Relaxed structures from a DFT study of the reaction SiH3Cl(g) → SiH3* + Cl* (dissociative adsorption) at two neighbouring atoms of a step's edge (bare Si and bare Si) on otherwise H-covered 4H-SiC(000-1) with bilayer steps

They can include metastable forms and reference structures, such as a clean host or a free molecule. Learned potentials proposed many of the starting structures, and made any amorphous part.

A slab (C80ClH73Si81), relaxed in r2SCAN+rVV10 with the first 96 atoms held:
235
Lattice="12.2996 0 0 0 21.3035 0 0 0 25" pbc="T T F"
H 0 0 6
H 3.075 0 6
H 6.15 0 6
H 9.225 0 6
H 1.537 2.663 6
H 4.612 2.663 6
H 7.687 2.663 6
H 10.762 2.663 6
H 0 5.326 6
H 3.075 5.326 6
H 6.15 5.326 6
H 9.225 5.326 6
H 1.537 7.989 6
H 4.612 7.989 6
H 7.687 7.989 6
H 10.762 7.989 6
H 0 10.652 6
H 3.075 10.652 6
H 6.15 10.652 6
H 9.225 10.652 6
H 1.537 13.315 6
H 4.612 13.315 6
H 7.687 13.315 6
H 10.762 13.315 6
H 0 15.978 6
H 3.075 15.978 6
H 6.15 15.978 6
H 9.225 15.978 6
H 1.537 18.641 6
H 4.612 18.641 6
H 7.687 18.641 6
H 10.762 18.641 6
Si 0 0 7.49
Si 3.075 0 7.49
Si 6.15 0 7.49
Si 9.225 0 7.49
Si 1.537 2.663 7.49
Si 4.612 2.663 7.49
Si 7.687 2.663 7.49
Si 10.762 2.663 7.49
Si 0 5.326 7.49
Si 3.075 5.326 7.49
Si 6.15 5.326 7.49
Si 9.225 5.326 7.49
Si 1.537 7.989 7.49
Si 4.612 7.989 7.49
Si 7.687 7.989 7.49
Si 10.762 7.989 7.49
Si 0 10.652 7.49
Si 3.075 10.652 7.49
Si 6.15 10.652 7.49
Si 9.225 10.652 7.49
Si 1.537 13.315 7.49
Si 4.612 13.315 7.49
Si 7.687 13.315 7.49
Si 10.762 13.315 7.49
Si 0 15.978 7.49
Si 3.075 15.978 7.49
Si 6.15 15.978 7.49
Si 9.225 15.978 7.49
Si 1.537 18.641 7.49
Si 4.612 18.641 7.49
Si 7.687 18.641 7.49
Si 10.762 18.641 7.49
C 0 1.775 8.117
C 3.075 1.775 8.117
C 6.15 1.775 8.117
C 9.225 1.775 8.117
C 1.537 4.438 8.117
C 4.612 4.438 8.117
C 7.687 4.438 8.117
C 10.762 4.438 8.117
C 0 7.101 8.117
C 3.075 7.101 8.117
C 6.15 7.101 8.117
C 9.225 7.101 8.117
C 1.537 9.764 8.117
C 4.612 9.764 8.117
C 7.687 9.764 8.117
C 10.762 9.764 8.117
C 0 12.427 8.117
C 3.075 12.427 8.117
C 6.15 12.427 8.117
C 9.225 12.427 8.117
C 1.537 15.09 8.117
C 4.612 15.09 8.117
C 7.687 15.09 8.117
C 10.762 15.09 8.117
C 0 17.753 8.117
C 3.075 17.753 8.117
C 6.15 17.753 8.117
C 9.225 17.753 8.117
C 1.537 20.416 8.117
C 4.612 20.416 8.117
C 7.687 20.416 8.117
C 10.762 20.416 8.117
Si 0 1.779 10.003
Si 3.074 1.78 10.003
Si 6.15 1.779 10.003
Si 9.225 1.779 10.003
Si 1.535 4.439 9.996
Si 4.612 4.437 9.995
Si 7.688 4.437 9.998
Si 10.762 4.441 9.999
Si 3.071 7.092 10
Si 6.149 7.096 9.999
Si 9.227 7.106 9.999
Si 12.297 7.103 9.997
Si 1.533 9.76 10.004
Si 4.617 9.752 10.012
Si 7.687 9.758 10.005
Si 10.763 9.766 9.997
Si 0 12.426 9.997
Si 3.076 12.424 9.997
Si 6.151 12.423 9.998
Si 9.224 12.424 9.998
Si 1.538 15.092 10.007
Si 4.613 15.091 10.008
Si 7.687 15.091 10.008
Si 10.762 15.092 10.008
Si 0 17.748 10.013
Si 3.076 17.748 10.013
Si 6.15 17.748 10.014
Si 9.225 17.748 10.013
Si 1.538 20.423 9.986
Si 4.613 20.424 9.986
Si 7.687 20.423 9.986
Si 10.762 20.423 9.986
C 1.537 0.889 10.591
C 4.612 0.889 10.591
C 7.687 0.889 10.591
C 10.762 0.889 10.591
C -0.001 3.554 10.591
C 3.074 3.555 10.591
C 6.15 3.554 10.591
C 9.225 3.554 10.591
C 1.529 6.212 10.571
C 4.611 6.211 10.566
C 7.691 6.214 10.58
C 10.761 6.216 10.582
C 9.228 8.88 10.625
C 12.298 8.876 10.63
C 1.538 11.536 10.627
C 4.613 11.531 10.629
C 7.686 11.532 10.631
C 10.763 11.538 10.628
C 0.001 14.199 10.627
C 3.076 14.196 10.628
C 6.15 14.195 10.629
C 9.224 14.197 10.628
C 0 19.538 10.567
C 3.075 19.538 10.567
C 6.15 19.538 10.567
C 9.225 19.538 10.567
C 3.072 8.861 10.662
C 6.153 8.857 10.657
C 1.538 16.869 10.663
C 4.613 16.868 10.663
C 7.687 16.868 10.664
C 10.762 16.869 10.663
H 1.537 0.884 11.692
H 4.613 0.884 11.692
H 7.687 0.884 11.692
H 10.762 0.883 11.692
H 0.002 3.559 11.692
H 3.076 3.564 11.692
H 6.148 3.561 11.692
H 9.224 3.558 11.693
H 1.523 6.191 11.668
H 4.601 6.183 11.66
H 7.716 6.188 11.68
H 10.763 6.202 11.682
H 0 19.585 11.661
H 3.075 19.586 11.661
H 6.15 19.585 11.661
H 9.225 19.585 11.661
Si 3.065 8.927 12.535
Si 9.244 8.884 12.503
Si 12.293 8.88 12.511
Si 1.534 11.539 12.515
Si 4.617 11.528 12.517
Si 7.691 11.522 12.521
Si 10.764 11.534 12.518
Si 0 14.187 12.515
Si 3.077 14.182 12.516
Si 6.152 14.179 12.517
Si 9.225 14.183 12.516
Si 6.159 8.839 12.556
Si 4.614 16.848 12.564
Si 7.687 16.85 12.564
Si 1.539 16.851 12.564
Si 10.762 16.852 12.563
H 9.298 7.484 13.003
H 12.278 7.486 13.041
C 4.613 9.748 13.129
C 7.703 9.743 13.127
C 1.526 9.763 13.122
C 10.768 9.762 13.117
C 0 12.416 13.115
C 3.077 12.406 13.114
C 6.153 12.402 13.118
C 9.226 12.409 13.116
C 1.539 15.059 13.114
C 4.614 15.055 13.115
C 7.688 15.057 13.115
C 10.762 15.06 13.114
C 0.001 17.609 13.312
C 3.077 17.607 13.312
C 6.15 17.608 13.312
C 9.224 17.609 13.312
H 0.002 18.699 13.301
H 3.08 18.698 13.3
H 6.149 18.698 13.3
H 9.222 18.699 13.3
H 5.64 5.59 13.444
Cl 3.014 7.07 13.55
Si 6.276 6.856 13.887
H 7.696 6.517 14.176
H 1.525 9.764 14.22
H 4.596 9.759 14.228
H 7.729 9.752 14.227
H 10.763 9.754 14.216
H 0.002 12.419 14.215
H 3.076 12.412 14.215
H 6.151 12.408 14.218
H 9.227 12.415 14.216
H 1.538 15.046 14.215
H 4.613 15.043 14.216
H 7.689 15.045 14.216
H 10.763 15.047 14.214
H 0.001 17.307 14.368
H 3.075 17.307 14.369
H 6.15 17.308 14.369
H 9.225 17.309 14.369
H 5.68 7.253 15.194
